Relaxed structures: amorphous Sn51Al24Si14Ga11 oxide

A learned potential made each cell by melting and quenching, and DFT then relaxed it at 0 K.

A cell of the glass, with its volume free (Al8Ga4O64Si5Sn18), relaxed in r2SCAN+rVV10:
99
Lattice="10.5853 0 0 0 10.5853 0 0 0 10.5853" pbc="T T T"
Si 1.822 0.104 0.161
Sn 5.134 5.637 0.223
Sn 1.577 3.392 0.351
O 0.287 10.45 0.404
O 0.3 4.921 0.457
O 5.485 10.505 0.559
O 2.382 1.551 0.656
Sn 8.814 4.024 0.705
Al 9.562 0.841 0.845
O 10.209 2.518 0.793
Sn 6.329 8.587 0.808
O 2.696 9.421 0.784
O 6.798 6.668 0.895
O 6.005 4.107 1.113
Al 1.599 8.124 1.552
O 4.076 6.184 1.931
O 2.753 3.784 1.972
O 7.979 8.648 1.976
O 7.54 2.386 2.233
O 8.604 5.101 2.246
O 4.95 2.015 2.29
Al 7.918 6.75 2.338
Al 5.178 0.159 2.421
Si 6.109 3.181 2.392
O 9.173 0.515 2.549
O 5.188 8.917 2.466
O 1.573 6.739 2.591
O 0.816 9.264 2.661
Al 2.64 5.388 2.803
Sn 3.092 2.18 3.142
O 9.553 7.248 3.073
O 3.499 0.234 3.212
Sn 9.379 9.209 3.435
O 6.65 0.414 3.537
Si 8.098 1.38 3.522
O 0.964 4.437 3.507
O 6.627 6.684 3.59
Sn 4.738 7.348 3.615
O 1.271 1.509 3.776
O 6.069 3.868 3.873
O 8.978 2.773 4.171
Sn 10.554 6 4.206
Sn 1.897 9.976 4.233
O 3.632 5.734 4.312
Ga 0.283 2.924 4.416
O 3.269 8.48 4.555
O 8.54 0.531 4.943
O 3.537 2.864 4.919
O 8.05 8.622 4.929
O 8.714 5.649 5.034
O 0.054 9.73 5.008
Sn 7.691 3.947 5.4
Ga 7.274 6.956 5.407
Ga 6.947 10.102 5.399
Sn 4.599 4.44 5.465
O 0.975 6.924 5.555
O 5.576 8.001 5.585
O 6.849 2.25 5.913
O 0.165 4.006 5.887
O 6.311 5.387 5.999
O 5.323 0.121 6.123
O 2.532 10.286 6.174
Sn 4.098 9.041 6.426
Sn 9.717 0.112 6.581
O 0.597 1.531 6.796
O 2.996 5 6.851
Al 1.801 6.329 6.921
Al 5.5 1.745 6.96
O 5.099 3.494 7.217
O 7.847 10.033 7.178
O 8.36 4.311 7.437
Ga 2.098 0.783 7.584
O 7.904 6.923 7.623
O 2.835 7.684 7.581
Sn 10.312 3.442 7.676
O 3.658 1.693 7.905
O 10.308 9.325 7.88
O 9.046 1.823 8.005
O 0.621 5.617 8.097
Sn 3.408 3.661 8.263
Si 7.63 5.476 8.424
O 4.46 9.602 8.423
Sn 8.543 8.66 8.521
O 6.362 1.285 8.588
O 1.368 3.064 8.891
O 6.146 5.353 9.033
Si 7.88 1.706 9.167
O 2.077 10.343 9.152
Sn 3.101 8.446 9.444
Al 5.724 10.407 9.372
O 6.858 9.049 9.509
O 8.772 5.382 9.659
Sn 10.567 6.433 9.778
O 7.745 3.092 9.932
O 3.411 4.464 10.066
O 8.335 0.574 10.22
O 9.414 7.937 10.157
O 4.653 7.561 10.284
O 1.619 7.416 10.438

A cell of the glass, with its volume free (Al8Ga4O64Si5Sn18), relaxed in r2SCAN+rVV10:
99
Lattice="10.5794 0 0 0 10.5794 0 0 0 10.5794" pbc="T T T"
O 1.794 5.601 0.022
O 9.375 9.529 0.04
O 9.575 4.321 0.112
O 6.822 5.093 0.243
Sn 6.412 3.17 0.334
O 4.321 3.358 0.25
O 4.22 0.355 0.358
Al 3.326 1.899 0.532
Sn 6.272 10.497 0.595
Sn 1.177 7.464 0.681
Sn 6.32 6.929 0.899
O 1.444 9.605 0.935
O 5.377 8.733 1.157
O 10.285 1.183 1.297
Sn 3.419 9.292 1.266
O 4.557 5.995 1.457
O 10.059 7.389 1.607
O 8.018 2.952 1.672
Si 9.24 4.108 1.69
Al 8.951 8.975 1.772
O 5.855 1.675 1.869
O 7.803 10.425 1.885
O 7.651 7.691 2.106
O 2.76 1.717 2.195
O 2.476 7.749 2.326
O 0.015 3.565 2.49
O 8.7 5.297 2.572
Ga 7.705 1.434 2.859
Sn 0.782 1.611 2.867
O 2.342 4.879 2.955
Al 9.113 6.925 3.202
O 3.717 9.942 3.159
Sn 3.65 6.251 3.273
Sn 4.497 1.227 3.38
O 9.432 8.824 3.454
O 0.887 10.44 3.837
O 4.435 3.169 3.92
O 9.128 1.861 4.03
O 6.362 0.706 4.13
Sn 0.811 4.585 4.152
O 5.402 5.714 4.268
O 10.527 6.335 4.31
Sn 2.257 9.047 4.443
O 1.342 2.621 4.513
O 7.249 3.49 4.822
O 8.104 6.752 4.835
O 3.295 7.408 4.816
O 5.908 8.736 4.839
Al 5.645 4.062 4.885
Al 9.951 9.788 4.883
Si 8.686 2.925 5.239
Si 6.704 10.077 5.24
O 3.74 0.982 5.254
Ga 6.325 7.037 5.276
O 9.76 4.155 5.449
O 8.262 10.037 5.403
Sn 3.047 2.858 5.545
O 0.523 8.471 5.456
O 2.273 4.686 5.818
O 10.504 0.33 6.242
Sn 9.48 6.241 6.162
O 4.825 3.561 6.375
O 2.573 9.496 6.419
O 5.996 0.005 6.66
O 8.606 2.185 6.692
O 6.24 6.334 6.952
Sn 3.917 0.144 7.163
O 0.659 6.289 7.169
Si 9.566 1.009 7.307
O 2.595 1.978 7.345
O 9.35 8.08 7.299
Sn 1.018 8.352 7.409
Al 2.233 5.33 7.487
O 2.798 7.037 7.927
O 8.809 5.346 7.979
O 8.495 0.064 8.1
Al 4.734 3.264 8.091
Ga 6.667 0.604 8.346
O 1.025 4.13 8.317
O 4.909 1.488 8.358
O 4.366 9.172 8.389
Al 1.402 2.446 8.537
O 10.42 1.615 8.606
O 3.524 4.493 8.558
Sn 6.872 5.651 8.652
O 1.06 9.799 8.716
O 6.276 3.747 8.789
Si 3.883 7.758 8.92
Sn 8.561 8.74 8.989
Sn 10.417 5.386 9.295
O 6.709 9.591 9.43
O 4.96 6.602 9.498
O 0.076 7.36 9.511
O 7.61 7.166 9.784
O 6.987 1.482 10.047
O 1.934 1.779 10.074
Sn 0.396 0.248 10.281
O 3.026 8.013 10.302
Ga 3.627 5.169 10.425

A cell of the glass, with its volume free (Al9Ga3O64Si5Sn18), relaxed in r2SCAN+rVV10:
99
Lattice="10.5943 0 0 0 10.5943 0 0 0 10.5943" pbc="T T T"
O 0.752 0.154 0.231
Sn 2.463 9.471 0.151
Sn 4.029 6.192 0.322
O 0.223 4.662 0.421
O 8.324 8.871 0.379
O 4.261 3.036 0.47
Sn 9.962 9.528 1.201
O 2.063 6.151 1.33
O 1.037 8.475 1.262
O 1.127 2.371 1.421
O 8.7 3.546 1.465
Sn 6.844 10.085 1.609
O 5.918 1.224 1.764
Si 4.914 2.467 1.836
O 8.82 0.409 1.885
O 3.007 10.351 1.978
O 4.457 5.972 2.265
O 7.431 6.608 2.265
O 5.507 8.818 2.271
Sn 10.414 3.833 2.404
O 5.849 3.678 2.58
Al 6.116 5.506 2.644
O 9.677 8.138 2.748
Sn 1.934 1.179 2.915
O 3.724 2.163 2.915
Al 4.045 9.297 3.001
Si 8.756 6.83 3.109
O 9.745 5.534 3.177
O 2.789 8.12 3.227
Al 0.981 8.393 3.187
O 0.48 10.208 3.273
Sn 2.682 6.058 3.387
O 1.566 4.256 3.502
O 7.473 9.988 3.722
O 0.094 2.166 3.751
Sn 9.139 0.571 3.982
O 8.147 2.281 4.109
O 0.972 6.935 4.258
O 6.652 5.303 4.378
Sn 6.557 3.287 4.531
O 4.522 10.133 4.514
O 8.658 6.961 4.787
O 2.287 1.382 4.884
O 3.933 5.92 4.852
Ga 6.31 9.748 5.114
Al 10.277 6.131 5.171
Sn 1.143 3.213 5.306
O 4.683 3.179 5.327
Sn 4.186 1.257 5.531
O 10.034 4.375 5.547
Al 7.14 6.443 5.719
O 9.243 10.171 5.8
O 6.181 0.917 5.941
O 6.3 8.07 5.857
O 1.704 9.154 6.174
O 7.09 3.584 6.443
O 2.118 4.383 6.512
Sn 3.995 4.913 6.536
O 0.793 1.941 6.781
O 0.189 6.738 6.812
Al 8.846 4.019 6.863
O 5.768 5.919 6.919
O 8.26 5.774 7.073
O 8.903 2.173 7.16
Sn 1.672 0.156 7.307
Al 5.196 7.799 7.334
O 3.348 1.271 7.364
Si 9.165 10.015 7.406
O 3.583 6.874 7.467
Sn 7.009 1.895 7.646
Sn 1.795 7.663 7.566
O 4.772 9.45 7.671
O 9.083 8.495 8.122
O 7.742 10.52 8.083
O 10.381 0.23 8.163
Al 10.351 2.229 8.175
O 4.596 3.945 8.194
O 10.001 4.071 8.312
Ga 9.607 6.612 8.289
O 6.413 7.53 8.657
O 5.52 1.453 8.812
Sn 6.631 5.473 8.764
O 1.837 9.264 8.79
O 7.365 3.565 9.043
Al 4.97 10.368 9.114
Sn 3.756 2.457 9.23
O 1.657 2.225 9.319
Ga 7.479 8.891 9.304
O 0.711 6.746 9.373
O 8.498 5.965 9.682
O 2.714 5.129 9.778
O 3.547 0.4 9.954
O 9.856 2.103 9.967
Sn 9.004 4.042 10.17
O 6.186 9.865 10.26
O 3.784 8.061 10.397
Si 1.358 5.697 10.485
Si 0.731 1.752 10.567
O 5.806 5.501 10.562

A cell of the glass, with its volume free (Al8Ga4O64Si5Sn18), relaxed in r2SCAN+rVV10:
99
Lattice="10.7544 0 0 0 10.7544 0 0 0 10.7544" pbc="T T T"
Al 6.701 0.489 0.056
Al 4.024 1.257 0.356
O 7.484 7.016 0.498
O 4.994 8.114 0.461
O 9.225 9.642 0.54
O 10.453 6.202 0.591
Si 9.428 0.486 1.047
O 9.9 3.104 1.032
O 4.974 4.305 1.037
Sn 5.217 6.302 0.968
Sn 1.47 7.14 1.165
O 7.282 3.661 1.432
O 0.239 0.713 1.467
O 3.222 6.19 1.518
Sn 9.062 7.734 1.47
O 1.728 3.851 1.584
O 6.308 10.503 1.578
Sn 4.465 9.498 1.724
O 2.516 8.862 1.891
O 3.762 0.674 2.019
O 0.125 8.281 2.172
O 8.575 1.155 2.337
Sn 0.631 2.476 2.357
Al 8.597 3.035 2.418
Al 5.894 3.879 2.567
Sn 2.97 4.668 2.81
O 8.035 8.863 2.921
O 5.42 5.609 3.127
O 4.393 3.156 3.19
O 1.181 5.965 3.155
O 8.982 6.445 3.17
Ga 7.274 10.615 3.173
O 9.991 3.681 3.445
O 4.96 8.669 3.447
Sn 1.395 9.384 3.452
O 7.214 3.296 3.731
Al 10.316 5.437 3.782
O 1.896 2.211 3.942
Sn 3.896 1.353 3.978
O 10.646 10.369 4.076
O 5.727 0.55 4.212
Al 8.143 7.671 4.184
O 2.947 10.399 4.478
O 8.115 0.186 4.823
O 2.695 4.712 4.802
Si 5.537 6.086 4.761
O 6.822 6.968 4.933
O 2.048 8.105 4.886
Sn 4.04 8.796 5.235
Si 7.021 3.585 5.324
Ga 1.786 6.315 5.263
O 10.605 6.074 5.44
O 4.218 6.785 5.356
Al 2.23 3.104 5.503
O 5.802 4.65 5.491
O 8.958 8.333 5.587
Sn 9.748 10.217 5.827
O 3.738 2.256 5.883
O 8.446 3.948 5.951
Sn 6.595 0.327 6.138
O 6.364 2.336 6.116
O 5.593 9.386 6.355
O 0.087 0.919 6.521
O 1.034 3.597 6.577
Sn 9.512 7.041 7.044
O 2.007 6.368 7.212
O 0.108 8.591 7.239
O 8.274 10.595 7.286
Al 4.945 2.538 7.383
O 3.217 9.25 7.427
O 7.754 6.04 7.559
O 5.293 0.802 7.748
Ga 1.078 4.863 7.805
Sn 8.494 4.068 7.929
Si 0.077 1.408 8.065
O 10.158 5.491 8.189
Sn 1.796 8.137 8.168
O 9.77 2.596 8.393
O 3.716 3.304 8.436
O 6.538 3.307 8.371
O 1.599 1.758 8.471
O 5.404 7.841 8.518
Sn 4.922 9.723 8.545
O 8.763 8.077 8.813
O 10.541 0.1 9.036
Sn 7.038 7.046 9.194
Sn 8.768 10.056 9.171
Si 2.398 2.888 9.294
O 1.311 4.173 9.546
O 6.783 10.035 9.547
O 8.431 4.48 9.903
O 5.805 5.608 9.869
O 1.82 7.69 10.031
Sn 6.459 3.747 10.331
O 4.21 10.428 10.352
O 8.413 1.029 10.577
Ga 10.227 4.488 10.569
O 5.657 1.893 10.717
O 2.766 2.276 10.705

A cell of the glass, with its volume free (Al8Ga4O62Si5Sn17), relaxed in r2SCAN+rVV10:
96
Lattice="10.7733 0 0 0 10.7733 0 0 0 10.7733" pbc="T T T"
O 7.937 0.461 0.117
Ga 8.331 6.86 0.08
O 6.533 6.353 0.156
O 2.877 8.958 0.395
O 3.156 0.942 0.645
O 5.786 1.794 0.894
Al 4.224 2.635 1.037
O 5.085 4.347 1.009
Sn 1.144 0.602 1.137
O 10.151 10.242 1.104
O 0.474 7.361 1.182
Si 7.236 1.264 1.325
O 9.043 5.832 1.52
O 2.869 6.504 1.476
Sn 9.816 3.906 1.602
Ga 5.457 6.022 1.682
O 8.381 2.431 1.907
O 0.418 2.164 2.197
Sn 3.296 8.542 2.34
O 0.918 4.597 2.424
Al 1.291 6.31 2.423
O 1.546 9.86 2.351
Sn 10.612 8.787 2.558
O 7.185 0.361 2.705
O 3.477 2.765 2.714
O 4.98 7.484 2.734
O 8.567 8.419 2.913
O 6.774 5.733 3.043
O 6.268 2.997 3.486
Sn 8.649 6.363 3.48
O 1.913 7.659 3.491
O 3.951 9.998 3.46
Sn 1.658 3.014 3.603
O 9.206 4.319 3.637
O 10.575 6.92 3.786
Sn 8.078 2.726 3.952
Sn 8.225 10.149 4.052
O 4.31 5.035 4.217
O 10.273 9.994 4.197
O 1.829 0.939 4.274
Sn 5.659 6.501 4.542
Si 3.23 0.134 4.588
Sn 4.687 2.944 4.602
O 8.94 1.226 4.793
O 4.392 1.075 5.132
Al 1.342 7.099 5.081
Ga 0.071 0.806 5.194
O 0.263 2.76 5.15
O 7.651 6.77 5.228
O 2.817 3.375 5.318
O 1.447 5.356 5.252
O 3.151 7.073 5.538
O 5.538 8.287 5.472
Al 3.333 5.309 5.756
O 2.8 9.817 5.78
O 7.498 9.964 5.815
Al 3.94 8.489 6.069
O 5.759 3.211 6.307
O 5.234 5.725 6.456
O 0.779 7.951 6.518
Sn 1.136 3.873 6.625
Sn 7.286 8.217 6.667
O 0.403 0.251 6.963
Si 6.031 4.503 7.225
O 2.887 4.819 7.427
O 9.039 8.261 7.446
O 7.586 4.756 7.497
O 10.497 5.043 7.503
Sn 1.628 9.504 7.593
O 3.672 8.548 7.775
Sn 10.355 6.997 8.006
O 9.439 2.362 8.075
O 1.268 2.585 8.117
O 6.198 7.751 8.247
Al 10.633 1.163 8.52
Sn 9.005 4.112 8.778
O 5.295 4.498 8.75
Si 4.803 8.156 8.932
O 2.332 10.642 8.993
Al 3.578 5.032 9.065
O 0.966 8.045 9.056
O 9.885 10.483 9.236
O 9.194 6.122 9.406
O 3.995 6.817 9.584
O 1.874 5.362 9.716
O 4.955 9.493 9.817
Sn 1.447 3.336 9.958
Al 3.515 10.387 10.247
O 0.582 1.542 10.266
O 3.388 3.396 10.269
O 7.849 3.719 10.345
Ga 6.278 4.53 10.371
O 10.442 4.013 10.512
Sn 2.046 7.198 10.529
Si 9.079 10.116 10.564
O 8.519 8.627 10.685

A cell of the glass, with its volume free (Al10Ga4O65Si4Sn18), relaxed in r2SCAN+rVV10:
101
Lattice="10.5703 0 0 0 10.5703 0 0 0 10.5703" pbc="T T T"
O 0.619 6.088 0.104
Sn 1.836 1.055 0.228
O 1 2.898 0.178
O 7.871 6.499 0.253
O 2.938 4.692 0.48
O 9.136 1.467 0.565
O 5.142 10.392 0.646
O 6.695 1.668 0.692
O 5.303 4.595 0.779
O 3.545 2.195 0.859
Al 9.77 10.358 0.965
O 9.576 4.372 1.208
Sn 4.046 8.826 1.219
O 6.446 8.23 1.273
O 0.212 8.444 1.274
Sn 7.025 3.495 1.442
Si 3.957 3.753 1.422
Ga 10.24 2.61 1.622
Sn 6.898 10.383 1.578
O 2.602 10.178 1.746
O 0.473 0.837 2.017
O 3.391 7.174 2.049
Al 7.258 6.822 2.054
O 5.278 2.878 2.369
O 8.678 9.947 2.387
O 7.39 5.074 2.585
O 8.849 7.031 2.829
Al 10.468 7.666 2.833
O 8.45 2.812 2.912
O 3.345 4.11 2.935
Sn 9.486 4.983 3.106
O 4.951 9.158 3.105
O 0.392 3.551 3.349
O 6.699 0.717 3.442
O 0.648 6.163 3.357
Sn 1.516 10.292 3.441
O 6.07 6.65 3.577
Sn 4.234 7.323 3.821
O 10.516 9.079 3.881
Sn 4.527 2.754 4.148
Sn 1.846 4.7 4.196
Al 8.919 9.813 4.158
Al 6.87 5.362 4.549
O 2.438 8.704 4.466
O 4.106 0.83 4.684
Sn 5.778 10.056 4.729
Sn 7.853 2.283 4.79
O 6.246 3.626 4.772
O 9.172 0.8 4.909
O 8.594 4.923 4.877
O 1.238 0.903 4.954
O 3.228 6.027 4.971
O 7.597 8.941 4.994
O 2.897 3.145 5.204
O 4.666 8.498 5.563
O 6.67 0.862 6.006
Si 3.054 8.672 5.965
O 6.712 6.261 6.124
O 1.227 5.016 6.158
O 9.688 6.962 6.226
Sn 2.659 1.4 6.25
O 9.241 3.006 6.272
Ga 8.022 7.659 6.364
Sn 10.136 1.235 6.732
Sn 9.842 5.034 6.768
O 4.263 4.648 6.938
Al 2.795 5.686 6.937
O 10.173 9.821 6.926
O 2.697 9.983 6.865
O 4.466 1.865 7.112
O 2.857 7.549 7.144
Al 5.818 0.656 7.515
O 1.264 1.906 7.528
O 6.483 3.593 7.459
Al 6.661 5.317 7.618
Si 4.905 3.364 7.66
O 5.159 9.671 7.813
O 8.334 5.54 8.108
O 7.698 8.455 8.089
O 8.883 1.065 8.4
O 0.029 4.505 8.721
O 2.627 5.403 8.721
Sn 3.451 9.12 8.677
Sn 9.395 9.621 8.721
O 5.77 6.098 8.926
O 6.34 1.293 8.998
O 4.485 3.291 9.221
O 10.188 7.878 9.263
O 3.264 0.433 9.503
Ga 4.278 5.183 9.729
Al 7.941 1.805 9.77
Sn 6.711 7.83 9.763
Al 1.49 4.623 9.933
Sn 9.149 5.192 9.95
O 4.672 8.098 9.958
O 7.814 3.609 10.091
O 2.206 8.325 10.085
O 0.34 10.402 10.099
Ga 4.885 1.465 10.239
Si 0.723 7.709 10.428
O 8.197 9.696 10.448
